Relaxed structures from a DFT study of interstitial W in ScAl7N8 (Cm)

They can include metastable forms and reference structures, such as a clean host or a free molecule. Learned potentials proposed many of the starting structures, and made any amorphous part.

A periodic cell (Al56N64Sc8W, charge +5, atomic moments summing to 0.9 μB), relaxed in r2SCAN:
129
Lattice="-10.0372 -6.3218 -0.0035 10.0372 -6.3218 0.0035 0.0141 -6.3218 10.9645" pbc="T T T"
N -2.952 -9.479 0.001
N 1.993 -9.482 0.01
N -7.971 -6.326 0
Al 5.07 -6.328 0.023
N 7.024 -6.329 0.011
Sc 10.027 -6.326 0.005
Sc -5.024 -3.168 0
N 1.987 -3.167 0.016
Sc 5.01 -3.169 0.022
Al 0.055 -9.491 0.052
Al -5.061 -6.321 0.111
N -3.102 -6.328 0.145
Al 0.049 -3.164 0.052
Al -2.467 -11.055 0.942
Al 2.536 -11.078 0.944
Al 2.564 -7.885 0.919
Al 7.575 -7.922 0.926
Al 2.561 -4.761 0.935
N -0.589 -10.967 0.99
N -0.584 -7.987 0.98
Al -7.5 -7.897 0.952
Al -2.467 -7.939 0.982
N -5.624 -7.828 1.006
N 4.444 -7.811 0.971
N -5.629 -4.82 1.008
N 4.442 -4.846 0.974
Al -2.457 -4.724 0.969
N -0.576 -4.678 0.973
N -0.587 -1.684 0.985
Al -4.994 -11.059 2.723
Al 0.02 -11.045 2.731
Al 0.036 -7.914 2.74
N 1.933 -7.911 2.728
Al 5.051 -7.891 2.719
Al -4.981 -4.776 2.743
N -3.075 -4.776 2.749
Al 0.065 -4.741 2.733
N 1.953 -4.726 2.741
Al 0.044 -1.611 2.724
N -3.077 -11.065 2.768
N 1.913 -11.064 2.757
N -8.107 -7.906 2.757
Al -4.991 -7.885 2.753
N -3.073 -7.882 2.762
N 6.96 -7.901 2.77
Al 2.558 -9.482 3.528
Al 7.584 -9.523 3.513
N 4.404 -6.322 3.494
N -0.593 -3.177 3.538
N -0.554 -12.652 3.638
Al 2.529 -12.65 3.623
Al -2.442 -12.638 3.591
Al -7.482 -9.476 3.64
N -5.568 -9.48 3.647
Al -2.495 -9.452 3.61
N -0.594 -9.483 3.596
N 4.464 -9.488 3.604
N -5.636 -6.32 3.567
Al -2.396 -6.329 3.647
Al 2.518 -6.318 3.575
N -0.478 -6.325 3.658
Al 0.081 -12.659 5.378
N 7.184 -9.668 5.407
Al 4.412 -9.567 5.446
N -3.093 -9.351 5.424
Sc 4.838 -6.25 5.421
N 1.944 -12.65 5.487
N -8.014 -9.457 5.479
Sc 0.124 -9.546 5.472
N 2.309 -9.483 5.491
Sc 9.978 -9.455 5.49
Al -5.048 -9.403 5.462
Sc -4.933 -6.328 5.469
N -2.862 -6.346 5.479
Al 0.099 -6.337 5.474
N 2.124 -6.314 5.489
N -2.995 -12.6 5.554
Al -2.698 -10.835 6.315
W 6.942 -8.12 6.313
Al 2.562 -14.234 6.421
Al -7.484 -10.989 6.433
Al -2.384 -7.876 6.409
N -0.462 -7.875 6.432
N -0.754 -14.06 6.51
N -0.686 -11.212 6.492
Al 2.565 -11.16 6.482
Al 7.689 -11.212 6.473
N 4.419 -11.043 6.499
N -5.566 -10.905 6.461
N -5.617 -7.952 6.464
N 4.744 -8.039 6.472
Al 2.511 -7.868 6.46
N -0.483 -4.858 6.462
Al -1.563 -12.626 7.306
N 1.947 -14.212 8.235
Al -9.941 -11.11 8.234
N -8.043 -11.074 8.241
N -3.02 -11.136 8.177
Al 5.087 -11.07 8.236
N 7 -11.051 8.225
Al -5.006 -11.033 8.224
Al -4.953 -7.917 8.21
N -3.029 -7.938 8.204
Al 0.084 -7.877 8.232
N 2.025 -7.887 8.248
Al 0.096 -14.311 8.284
Al -5.067 -14.247 8.337
N -3.076 -14.197 8.287
N 1.946 -11.089 8.254
Al 0.103 -10.988 8.299
N -0.733 -12.649 8.95
N -5.599 -9.476 9.016
N 4.413 -9.515 9.032
N -0.592 -6.337 9.009
Al 2.554 -15.807 9.138
N 4.533 -12.654 9.139
Al 7.561 -12.669 9.133
Al -2.382 -15.878 9.192
N -0.494 -15.84 9.153
Al 2.63 -12.663 9.157
Al -7.438 -12.619 9.171
N -5.492 -12.626 9.17
Al -2.398 -9.462 9.151
N -0.49 -9.46 9.152
Al 2.538 -9.496 9.159
Al -2.718 -12.611 9.368
Sc 0.008 -12.657 10.941
N 2.064 -12.646 10.946
N -2.929 -9.508 10.949

A periodic cell (Al28N32Sc4W, charge +4, atomic moments summing to 1.7 μB), relaxed in r2SCAN:
65
Lattice="-5.0116 6.3218 5.4805 5.0116 6.3218 -5.4805 -5.0257 6.3218 -5.484" pbc="T T T"
Al -0.7 10.996 -8.177
N -0.669 9.372 -7.381
Al -2.536 9.32 -7.259
N -0.572 12.628 -7.304
Al -2.475 12.718 -7.263
N -2.662 15.602 -5.563
Sc -0.028 9.384 -5.466
N -3.103 9.468 -5.475
N 2.045 9.462 -5.529
Al -0.005 12.544 -5.461
N -3.009 12.596 -5.493
Al -5.036 9.479 -5.449
N -2.943 6.19 -5.325
Al 2.577 7.939 -4.572
Al -2.653 7.954 -4.558
Al -2.5 11.039 -4.575
W -3.518 16.963 -4.598
N -0.721 7.61 -4.498
N -5.602 7.993 -4.498
N -5.648 10.98 -4.544
N -0.623 11.056 -4.529
Al -2.394 14.06 -4.526
N -5.769 14.234 -4.479
N -5.556 17.217 -4.546
Al -1.471 5.886 -3.88
N -2.76 4.766 -2.838
Al -5.013 7.86 -2.755
N 1.901 7.864 -2.786
Al -5.007 11.032 -2.801
N -3.124 11.048 -2.787
Al -0.002 11.01 -2.759
Al -5.008 14.206 -2.788
N -3.091 14.243 -2.784
N 2.167 4.703 -2.668
N -3.119 7.835 -2.741
Al 0.017 7.893 -2.731
Al 0.253 4.627 -2.586
N -0.671 6.241 -2.065
Al -7.469 9.429 -1.954
N -5.589 9.453 -2.008
Al -2.602 9.466 -1.953
N -0.646 12.574 -2.009
Al -2.389 3.123 -1.851
N -0.664 9.426 -1.887
N -5.545 12.602 -1.853
Al -2.496 12.621 -1.948
N -0.469 3.093 -1.825
Al -7.452 12.531 -1.794
Al -2.632 6.318 -1.727
Al -4.785 12.698 -0.168
N -2.903 12.699 -0.082
Sc -0.176 12.661 -0.072
N -3.1 6.242 0.038
Sc -0.06 6.327 -0.035
Sc -5.227 9.44 -0.022
N -2.905 9.43 -0.021
Al -0.928 9.38 -0.045
Al -2.496 4.68 0.939
Al -2.963 11.09 0.901
N -5.526 7.718 0.987
Al -2.633 7.774 1.028
N -5.011 11.222 1.026
N -3.098 4.686 2.765
Al -4.98 7.807 2.751
N -3.107 7.777 2.844

A periodic cell (Al56N64Sc8W, charge +2, atomic moments summing to 1.7 μB), relaxed in r2SCAN:
129
Lattice="-10.0372 -6.3218 -0.0035 10.0372 -6.3218 0.0035 0.0141 -6.3218 10.9645" pbc="T T T"
N -2.937 -9.477 0.001
Al 0.068 -9.473 0.029
N 2.045 -9.492 0.024
Sc -9.991 -6.347 0.008
N -7.912 -6.3 0.009
Al -4.968 -6.335 -0.001
Al 5.115 -6.338 0.005
N 7.054 -6.318 0.011
Sc 0.102 -6.25 0.037
Sc 4.989 -3.158 0.006
N 2.357 -3.173 0.076
Al -2.452 -11.027 0.944
Al -2.434 -7.93 0.93
Al -7.342 -7.837 0.91
Al -2.653 -4.811 0.91
Al 2.759 -4.849 0.909
Al 2.617 -11.063 0.953
N -0.548 -10.98 0.982
N -0.537 -7.954 0.972
Al 2.603 -7.908 0.951
N -5.507 -7.767 1.021
N 4.505 -7.829 0.989
Al 7.5 -7.822 1.014
N 4.606 -4.884 0.993
N -5.472 -4.811 0.996
N -0.774 -4.657 0.99
N -0.627 -1.699 1.047
W 0.831 -3.336 1.718
Al 0.071 -11.002 2.74
N -8.094 -7.946 2.743
N -3.051 -7.928 2.75
Al 0.064 -7.925 2.74
N 2.165 -4.685 2.731
Al -4.944 -11.089 2.764
N -3.039 -11.073 2.767
N 1.989 -11.055 2.758
Al -4.935 -7.893 2.76
N 1.976 -7.907 2.762
Al 5.036 -7.866 2.771
N 6.945 -7.847 2.796
Al -4.957 -4.766 2.786
N -2.936 -4.785 2.817
Al -0.817 -4.842 2.844
Al -0.049 -14.068 2.865
N -0.59 -9.469 3.544
N -0.663 -3.118 3.508
Al -2.472 -9.503 3.647
N -5.604 -6.329 3.551
Al 2.529 -6.297 3.643
N 4.415 -6.318 3.57
Al -2.447 -12.59 3.699
Al 2.544 -12.641 3.652
N -0.526 -12.548 3.721
Al -7.322 -9.5 3.737
N -5.454 -9.469 3.689
Al 2.609 -9.478 3.675
N 4.552 -9.49 3.678
Al 7.45 -9.392 3.715
N -0.599 -6.409 3.727
Al -2.517 -6.483 3.768
N -2.928 -12.654 5.501
Sc -5.003 -12.649 5.496
N 2.028 -12.644 5.503
Sc 4.981 -12.645 5.522
N -7.952 -9.486 5.492
Al -4.927 -9.487 5.534
N -2.979 -9.488 5.512
Sc 0.009 -9.482 5.49
N 2.087 -9.482 5.488
Al 5.059 -9.477 5.548
N 7.021 -9.472 5.535
N -2.988 -6.326 5.536
Al 0.065 -6.326 5.536
N 1.999 -6.324 5.5
Sc 0.029 -3.173 5.472
Al 0.079 -12.632 5.555
Al 2.568 -14.248 6.442
Al -7.465 -11.057 6.43
Al -2.43 -11.096 6.423
Al -2.442 -7.883 6.433
Al 2.57 -7.921 6.445
Al -2.423 -14.205 6.454
N -0.534 -14.143 6.477
N -0.551 -11.162 6.491
Al 7.59 -11.077 6.452
N -5.588 -10.97 6.463
Al 2.573 -11.033 6.453
N 4.453 -10.961 6.493
N -5.594 -8.015 6.471
N 4.45 -7.991 6.486
N -0.564 -7.801 6.479
N -0.563 -4.83 6.47
Al -4.944 -14.247 8.232
N -3.035 -14.241 8.244
N 1.976 -14.211 8.246
Al -9.977 -11.077 8.237
N -8.069 -11.082 8.238
Al -4.996 -11.075 8.215
N -3.093 -11.093 8.212
Al 0.063 -11.092 8.239
Al 5.101 -11.039 8.241
Al -4.991 -7.907 8.215
N -3.092 -7.883 8.213
Al 0.058 -7.879 8.225
Al 0.069 -14.207 8.256
N 1.962 -11.072 8.266
N 7.006 -11.049 8.253
N 1.954 -7.907 8.266
N -5.602 -9.49 9.019
Al -2.538 -9.485 8.951
N -0.619 -9.482 9.034
N 4.457 -9.482 9.015
N -0.584 -6.329 9.05
Al 2.54 -15.809 9.123
N -5.524 -12.655 9.14
Al -2.466 -12.662 9.12
Al -7.432 -12.649 9.131
N -0.58 -12.638 9.076
Al 2.632 -12.649 9.135
N 4.545 -12.642 9.138
Al 7.57 -12.637 9.124
Al -2.402 -15.805 9.155
N -0.479 -15.806 9.155
Al 2.576 -9.491 9.157
Al -0.844 -9.468 10.833
Sc -4.967 -9.463 10.927
N -2.814 -9.457 10.914
N -3.036 -12.679 10.952
N 2.185 -12.683 10.957

A periodic cell (Al28N32Sc4W, charge +1, atomic moments summing to 0.8 μB), relaxed in r2SCAN:
65
Lattice="-5.0116 6.3218 5.4805 5.0116 6.3218 -5.4805 -5.0257 6.3218 -5.484" pbc="T T T"
Al 0.068 11.022 -8.222
N -0.579 9.447 -7.503
Al -2.431 9.468 -7.436
Al -2.408 12.626 -7.316
N -0.488 12.592 -7.288
Al -2.647 15.766 -7.097
Al -4.7 9.59 -5.622
N -2.752 9.557 -5.563
Sc -0.196 9.481 -5.516
N 1.941 9.485 -5.499
Sc -4.972 12.618 -5.463
N -2.901 12.641 -5.475
Sc 4.779 6.459 -5.394
Al -5.028 15.814 -5.402
N -3.096 15.796 -5.334
Al 1.75 7.637 -4.655
N -5.609 10.898 -4.564
N -0.207 7.71 -4.509
Al -2.866 7.912 -4.544
N -4.777 8.189 -4.452
Al -2.376 11.116 -4.534
Al -2.455 14.197 -4.5
N -5.595 14.28 -4.503
N -5.61 17.321 -4.481
N -0.513 11.185 -4.446
Al 0.041 4.739 -2.758
N 1.949 4.746 -2.751
N -3.065 10.984 -2.772
Al -4.961 14.198 -2.752
N -3.053 4.709 -2.688
Al -0.018 7.861 -2.659
Al -4.953 11.028 -2.745
Al 0.058 11.065 -2.692
N -3.061 14.187 -2.705
Al -4.792 7.816 -2.612
N -2.894 7.876 -2.633
N 1.899 7.876 -2.593
N -0.577 6.268 -1.896
N -5.651 9.404 -1.926
N -5.583 12.592 -1.891
Al -2.504 12.576 -1.886
N -0.611 12.627 -1.917
Al -2.432 3.12 -1.803
N -0.488 3.138 -1.833
Al -2.435 6.269 -1.815
Al -2.382 9.472 -1.793
N -0.486 9.488 -1.787
Al -7.488 12.611 -1.828
N -3.161 12.392 -0.127
Al -5.125 12.49 -0.059
Al -4.989 6.333 0.04
N -3.052 6.372 -0.007
N -2.918 9.437 0.01
Sc -4.987 9.462 0.006
N -7.996 12.62 -0.015
Al -2.606 4.82 0.834
Al -2.439 7.895 0.945
Al -2.462 10.995 0.933
N -5.593 7.816 0.995
Al -7.532 11.089 0.98
N -5.665 11.086 0.998
W -1.586 2.795 1.654
N -3.022 4.651 2.737
Al -4.968 7.857 2.748
N -3.065 7.857 2.744

A periodic cell (Al28N32Sc4W, charge +1, atomic moments summing to 0.9 μB), relaxed in r2SCAN:
65
Lattice="-5.0116 6.3218 5.4805 5.0116 6.3218 -5.4805 -5.0257 6.3218 -5.484" pbc="T T T"
Al 0.015 11.025 -8.223
N -0.638 9.478 -7.403
Al -2.551 12.638 -7.416
N -0.627 12.619 -7.394
Al -2.512 9.468 -7.318
N -3.081 9.433 -5.488
Sc 0.024 9.529 -5.489
N 2.091 9.511 -5.493
N -2.837 12.623 -5.48
Al -4.942 15.827 -5.459
N -2.987 15.848 -5.475
Al 0.03 6.371 -5.449
Al -0.846 12.529 -5.412
Al -2.457 7.874 -4.57
Al 2.509 7.916 -4.596
N -5.666 7.976 -4.64
N -0.579 7.869 -4.517
Al -2.618 10.939 -4.466
Al -2.553 14.284 -4.488
N -5.605 17.283 -4.508
N -5.503 10.9 -4.448
N -0.74 11.043 -4.413
N -5.454 14.366 -4.447
Al -5.081 7.868 -2.962
N 1.941 4.719 -2.75
N -3.066 7.875 -2.768
Al 0.043 7.919 -2.761
N 1.942 7.911 -2.77
N -3.087 4.71 -2.719
Al 0.06 4.771 -2.728
Al -4.972 10.988 -2.676
N -3.096 11.018 -2.659
Al 0.046 11.061 -2.738
Al -4.957 14.236 -2.675
N -3.065 14.231 -2.682
N -0.617 12.632 -1.984
N -0.509 3.169 -1.867
Al -2.351 6.23 -1.874
N -0.487 6.347 -1.948
N -5.575 9.349 -1.891
Al -7.501 9.456 -1.855
Al -2.419 3.163 -1.826
Al -2.4 9.483 -1.805
N -0.5 9.477 -1.8
Al -7.45 12.624 -1.834
N -5.537 12.612 -1.815
Al -2.498 12.626 -1.839
W -4.117 7.679 -0.781
Sc -0.012 12.61 -0.057
Al 0.029 3.141 -0.033
N -2.522 6.327 0.037
Sc -0.077 6.315 0.037
N -2.959 9.443 0.04
N -3.039 12.622 0.008
N -7.991 12.656 -0.03
Sc -5.176 9.668 0.135
Al -2.46 11.023 0.931
Al -2.371 4.714 0.953
N -5.651 7.842 0.987
Al -2.304 7.924 1.043
Al -7.522 11.144 0.962
N -5.675 11.337 1.077
N -3.042 4.725 2.744
Al -4.953 7.871 2.723
N -3.047 7.874 2.771

A periodic cell (Al28N32Sc4W, charge +3, atomic moments summing to 2.6 μB), relaxed in r2SCAN:
65
Lattice="-5.0116 6.3218 5.4805 5.0116 6.3218 -5.4805 -5.0257 6.3218 -5.484" pbc="T T T"
Al 0.03 11.056 -8.224
N -0.614 9.53 -7.371
Al -2.466 9.504 -7.323
Al -2.434 12.639 -7.282
N -0.509 12.628 -7.279
Al -2.498 15.761 -7.322
N -3.108 9.345 -5.539
N 2.079 9.439 -5.496
N -3.175 15.898 -5.548
Sc 0.005 9.509 -5.447
N -3.057 12.627 -5.427
Al -0.112 6.285 -5.292
N 1.839 6.298 -5.34
Al -2.761 10.876 -4.662
Al -3.38 14.358 -4.632
Al -2.478 7.849 -4.541
N -0.614 7.848 -4.483
N -5.638 7.923 -4.492
Al 2.527 7.877 -4.509
N -5.543 10.872 -4.521
N -0.617 11.218 -4.487
N -5.406 14.336 -4.549
N -5.652 17.338 -4.482
W -1.678 12.81 -3.597
Al -5.056 10.933 -2.761
N -3.111 11.07 -2.772
N -3.085 4.692 -2.742
Al 0.044 4.711 -2.746
N 1.942 4.742 -2.687
Al -4.996 7.88 -2.744
N -3.092 7.91 -2.745
Al 0.045 7.879 -2.743
N 1.94 7.867 -2.695
Al 0.175 11.017 -2.726
N -3.193 14.235 -2.712
Al -5.161 14.291 -2.684
N -0.616 6.297 -2.031
N -0.396 12.658 -1.994
Al -2.481 6.298 -1.942
N -5.636 9.424 -1.91
Al -2.437 9.474 -1.868
N -0.541 9.494 -1.894
Al -2.424 3.14 -1.842
N -0.501 3.116 -1.846
Al -7.396 12.589 -1.814
N -5.39 12.597 -1.794
Al -3.317 12.626 -1.658
Sc -0.183 6.219 -0.093
Al -4.765 6.289 -0.072
Al -0.119 9.619 -0.072
Al -0.028 3.043 -0.011
N -2.825 6.276 -0.029
Sc -4.986 9.412 0.014
N -2.87 9.476 -0.022
Sc -10.008 12.63 -0.03
N -7.898 12.61 -0.016
Al -2.401 4.644 0.921
Al -2.391 7.916 0.895
Al -7.5 11.034 0.937
N -5.279 7.71 1.031
N -5.632 11.051 1.003
Al -2.489 11.055 0.979
N -2.959 4.719 2.723
N -2.816 7.875 2.743
Al -4.701 7.948 2.798

A periodic cell (Al28N32Sc4W, charge +3, atomic moments summing to 2.5 μB), relaxed in r2SCAN:
65
Lattice="-5.0116 6.3218 5.4805 5.0116 6.3218 -5.4805 -5.0257 6.3218 -5.484" pbc="T T T"
Al 0.046 11.026 -8.216
N -0.596 9.467 -7.393
Al -2.485 9.45 -7.322
Al -2.405 12.603 -7.283
N -0.471 12.618 -7.284
N -3.172 9.322 -5.553
N 2.181 9.444 -5.493
Sc 0.056 9.501 -5.471
Al -5.007 15.857 -5.466
N -3.064 15.898 -5.52
Al -0.014 6.32 -5.382
N -3.049 12.612 -5.445
N 1.924 6.305 -5.319
Al -3.419 10.854 -4.639
Al -2.672 14.378 -4.643
N -5.625 7.903 -4.47
Al -2.454 7.877 -4.549
N -0.574 7.851 -4.492
Al 2.555 7.881 -4.466
N -5.38 10.906 -4.513
N -0.067 11.237 -4.457
N -5.516 14.371 -4.474
N -5.599 17.315 -4.485
W -1.645 12.324 -3.799
Al 0.078 4.726 -2.752
N -3.031 14.145 -2.758
N -3.059 4.696 -2.742
N 1.974 4.72 -2.684
Al -4.945 7.884 -2.738
N -3.047 7.912 -2.743
Al 0.079 7.881 -2.749
N 1.98 7.869 -2.667
N -3.102 11.052 -2.702
Al -4.97 14.239 -2.713
Al -5.066 11.03 -2.626
Al 0.303 10.97 -2.648
Al -2.429 6.306 -1.95
N -0.572 6.302 -2.028
N -0.626 12.564 -1.974
Al -2.418 3.138 -1.867
N -0.53 3.109 -1.899
N -5.573 9.428 -1.892
Al -7.435 9.439 -1.828
Al -2.394 9.455 -1.833
N -0.475 9.47 -1.828
Al -7.378 12.655 -1.799
N -5.469 12.658 -1.787
Al -2.69 12.638 -1.592
Al -0.128 2.982 -0.068
Al -4.671 6.335 -0.106
Sc -0.185 6.388 -0.073
N -2.75 6.341 -0.032
Sc -4.973 9.426 0.037
N -2.903 9.48 -0.003
Sc -9.993 12.611 -0.012
N -7.921 12.632 -0.005
Al -2.402 4.693 0.935
Al -7.448 11.089 0.939
N -5.626 7.687 0.956
Al -2.367 7.962 0.955
Al -2.446 11.029 0.998
N -5.577 11.103 0.978
Al -4.897 7.883 2.748
N -3.023 7.854 2.729
N -2.843 4.733 2.785

A periodic cell (Al28N32Sc4W, charge +3, atomic moments summing to 2.4 μB), relaxed in r2SCAN:
65
Lattice="-5.0116 6.3218 5.4805 5.0116 6.3218 -5.4805 -5.0257 6.3218 -5.484" pbc="T T T"
Al -0.083 11.032 -8.122
N -0.616 9.428 -7.388
Al -2.492 9.425 -7.304
Al -2.446 12.636 -7.295
N -0.542 12.646 -7.282
N -2.568 15.459 -5.664
N -3.109 9.5 -5.506
N 2.021 9.461 -5.513
N -2.998 12.575 -5.503
Sc -0.05 9.364 -5.446
Al -0.016 12.557 -5.422
N -2.993 6.248 -5.347
W -3.436 16.844 -4.832
Al 2.557 7.919 -4.582
Al -2.675 7.996 -4.585
N -5.651 10.995 -4.555
Al -2.499 11.039 -4.568
N -0.755 7.608 -4.496
N -5.614 8.009 -4.512
N -0.62 11.052 -4.509
Al -2.379 14.017 -4.51
N -5.747 14.21 -4.479
N -5.625 17.269 -4.453
Al -1.64 5.916 -3.878
N -3.104 4.79 -2.768
N 1.89 7.824 -2.799
Al -5.018 7.881 -2.763
N -3.127 7.856 -2.754
N -3.115 11.046 -2.777
Al -5.001 11.05 -2.808
Al -5.003 14.206 -2.776
N -3.09 14.212 -2.768
Al 0.16 4.619 -2.671
N 2.011 4.714 -2.668
Al -0.008 7.861 -2.746
Al 0.013 11.008 -2.738
N -0.784 6.22 -2.087
Al -7.445 9.401 -2.015
N -5.57 9.472 -2.031
N -0.638 12.575 -1.979
Al -2.46 3.132 -1.858
N -0.654 9.41 -1.893
Al -2.578 9.47 -1.924
Al -2.499 12.61 -1.917
N -0.55 3.108 -1.837
Al -7.454 12.562 -1.787
N -5.544 12.609 -1.84
Al -2.695 6.345 -1.696
Sc -0.052 6.319 -0.077
Al -4.823 12.615 -0.113
Al -0.029 3.174 0.004
Sc -5.191 9.436 -0.025
N -2.86 9.446 -0.003
Al -0.793 9.397 -0.021
N -2.933 12.654 -0.047
Sc -0.155 12.652 -0.039
N -3.114 6.265 0.072
Al -2.501 4.691 0.937
N -5.517 7.723 1.024
Al -2.608 7.804 1.036
Al -2.611 11.074 0.973
N -5.279 11.184 1.007
N -3.083 4.692 2.761
Al -4.977 7.825 2.779
N -3.089 7.827 2.855

A periodic cell (Al28N32Sc4W, charge +5, atomic moments summing to 0.8 μB), relaxed in r2SCAN:
65
Lattice="-5.0116 6.3218 5.4805 5.0116 6.3218 -5.4805 -5.0257 6.3218 -5.484" pbc="T T T"
Al 0.061 11.027 -8.227
N -0.59 9.458 -7.495
Al -2.443 9.461 -7.442
Al -2.416 12.597 -7.298
N -0.504 12.613 -7.294
Al -2.759 15.833 -7.098
Al -4.655 9.542 -5.656
Sc -0.219 9.543 -5.555
N -2.789 9.486 -5.494
N -2.951 12.631 -5.478
Sc -5.029 12.585 -5.423
Al -5.039 15.783 -5.373
N 2.008 9.413 -5.349
N -3.1 15.782 -5.335
Al 1.54 7.679 -4.625
N -0.382 7.738 -4.504
Al -2.376 7.836 -4.546
N -5.71 10.793 -4.494
Al -2.383 11.125 -4.515
N -0.491 11.196 -4.47
Al -2.481 14.19 -4.478
N -5.609 14.258 -4.496
N -5.611 17.317 -4.492
N -5.18 8.063 -4.449
N 1.973 7.943 -2.765
Al 0.066 4.729 -2.745
N 1.96 4.753 -2.739
N -2.876 7.888 -2.711
N -3.052 11.013 -2.748
Al -4.918 11.064 -2.715
Al 0.023 11.078 -2.698
Al -4.957 14.206 -2.746
N -3.063 14.206 -2.668
N -3.05 4.699 -2.646
Al -0.067 7.876 -2.619
Al -4.696 7.759 -2.547
N -5.722 9.388 -2.028
N -0.549 6.277 -1.885
Al -7.458 12.64 -1.854
N -5.571 12.589 -1.892
N -0.612 12.625 -1.903
Al -2.4 3.115 -1.804
N -0.478 3.136 -1.804
Al -2.416 6.263 -1.813
Al -2.369 9.497 -1.792
N -0.453 9.49 -1.778
Al -2.501 12.615 -1.826
Al -5.159 12.451 -0.071
N -3.172 12.49 -0.055
Al -5.015 6.37 0.031
N -3.066 6.396 -0.032
Sc -5.027 9.449 -0.001
N -2.951 9.461 -0.014
Sc -9.985 12.598 -0.016
N -7.884 12.606 0.007
Al -2.776 4.888 0.898
Al -2.46 7.924 0.941
Al -2.473 11.025 0.928
N -5.618 7.824 0.998
Al -7.499 11.029 1.025
N -5.64 11.06 1.015
W -1.53 2.742 1.619
Al -4.972 7.858 2.741
N -3.073 7.862 2.744
N -3.052 4.691 2.753

A periodic cell (Al28N32Sc4W, charge +5, atomic moments summing to 0.9 μB), relaxed in r2SCAN:
65
Lattice="-5.0116 6.3218 5.4805 5.0116 6.3218 -5.4805 -5.0257 6.3218 -5.484" pbc="T T T"
Al -0.157 11.225 -8.091
N -0.593 9.515 -7.478
Al -2.555 9.575 -7.26
Al -2.466 12.716 -7.285
N -0.554 12.748 -7.245
N -3.003 6.316 -5.45
N 2.032 6.341 -5.483
Al 0.091 6.353 -5.461
N -3.013 9.488 -5.452
Sc 0.031 9.468 -5.479
N 2.094 9.478 -5.474
N -2.917 12.645 -5.477
Sc -4.995 12.658 -5.474
Al -4.953 9.489 -5.415
N -2.846 15.777 -5.344
Al -2.468 7.894 -4.565
Al -2.453 11.069 -4.559
N -0.59 7.798 -4.525
Al 2.566 7.933 -4.52
N -5.598 7.989 -4.499
N -5.591 10.997 -4.506
N -0.577 11.158 -4.532
Al -2.14 13.99 -4.535
N -5.616 14.386 -4.45
N -5.573 17.195 -4.435
W -4.039 15.663 -3.907
N -3.141 4.619 -2.784
Al -5 7.945 -2.753
N -3.112 7.872 -2.766
Al 0.008 7.877 -2.764
Al -5.003 11.063 -2.754
N -3.111 11.104 -2.768
Al 0.005 11.073 -2.77
N -2.975 14.321 -2.814
Al 0.087 4.778 -2.69
N 1.987 4.803 -2.692
N 1.913 7.902 -2.714
Al -5.829 14.119 -2.605
Al -2.551 9.49 -2.042
N -0.642 9.48 -1.95
N -0.607 12.661 -1.955
N -0.638 6.312 -1.93
Al -7.509 9.464 -1.894
N -5.635 9.497 -1.94
Al -2.506 12.646 -1.859
N -0.407 3.163 -1.807
Al -2.5 6.344 -1.84
N -5.619 12.55 -1.754
Al -2.285 3.152 -1.717
Al -7.54 12.474 -1.74
Al -0.893 9.494 -0.168
Al -4.902 6.276 0.019
N -2.99 6.274 -0.011
Sc -4.952 9.525 -0.049
N -2.804 9.497 -0.048
Sc -0.045 12.63 0.01
Al -2.66 7.843 0.919
Al -2.436 4.7 0.956
N -5.32 7.816 1.004
Al -2.547 11.13 0.996
N -5.463 11.173 1.01
Al -7.277 11.271 0.967
N -3.11 4.703 2.761
Al -4.872 7.886 2.815
N -2.865 7.859 2.81

A periodic cell (Al28N32Sc4W, charge +6), relaxed in HSE06:
65
Lattice="-5.0116 6.3218 5.4805 5.0116 6.3218 -5.4805 -5.0257 6.3218 -5.484" pbc="T T T"
Al -0.749 10.988 -8.145
N -0.672 9.362 -7.383
Al -2.534 9.286 -7.264
N -0.567 12.621 -7.313
Al -2.47 12.739 -7.256
Sc -0.049 9.398 -5.475
N -3.109 9.467 -5.492
N 2.017 9.455 -5.535
N -3.021 12.621 -5.499
Al -0.03 12.552 -5.451
N -2.736 15.714 -5.51
Al -5.038 9.471 -5.449
Al -2.672 7.963 -4.577
Al -2.507 11.047 -4.591
N -0.723 7.61 -4.51
N -5.596 7.977 -4.509
Al 2.558 7.985 -4.533
N -5.658 10.968 -4.549
N -0.633 11.055 -4.535
Al -2.411 14.081 -4.525
N -5.763 14.213 -4.49
N -5.277 17.139 -4.498
Al -1.327 5.975 -3.799
N -2.777 4.726 -2.86
N -3.107 7.806 -2.764
Al -5.019 7.855 -2.756
N 1.894 7.88 -2.764
Al -5.022 11.006 -2.807
N -3.14 11.024 -2.804
Al -0.004 11.021 -2.774
Al -5.016 14.202 -2.797
N -3.103 14.236 -2.786
N 2.205 4.7 -2.68
Al 0.026 7.924 -2.708
Al 0.282 4.602 -2.54
N -0.677 6.231 -2.05
Al -7.477 9.45 -1.953
N -5.605 9.434 -1.977
Al -2.579 9.462 -1.968
Al -2.522 12.602 -2.015
N -0.655 12.579 -2.01
N -0.656 9.441 -1.881
Al -7.448 12.532 -1.87
N -5.542 12.594 -1.858
Al -2.375 3.057 -1.824
N -0.473 3.085 -1.823
Al -2.656 6.328 -1.696
Al -4.76 12.713 -0.197
Sc -0.518 12.626 -0.06
N -2.835 12.673 -0.068
N -3.121 6.242 0.049
Sc -0.063 6.307 -0.021
Sc -5.158 9.432 -0.028
N -2.858 9.447 -0.019
Al -0.857 9.358 -0.042
N -7.988 12.461 0.102
Al -2.505 4.673 0.931
W -8.396 10.819 0.892
Al -3.06 11.067 0.915
N -5.552 7.752 0.97
Al -2.616 7.771 1.023
N -4.995 11.225 1.036
Al -4.986 7.802 2.741
N -3.105 4.686 2.753
N -3.115 7.769 2.823
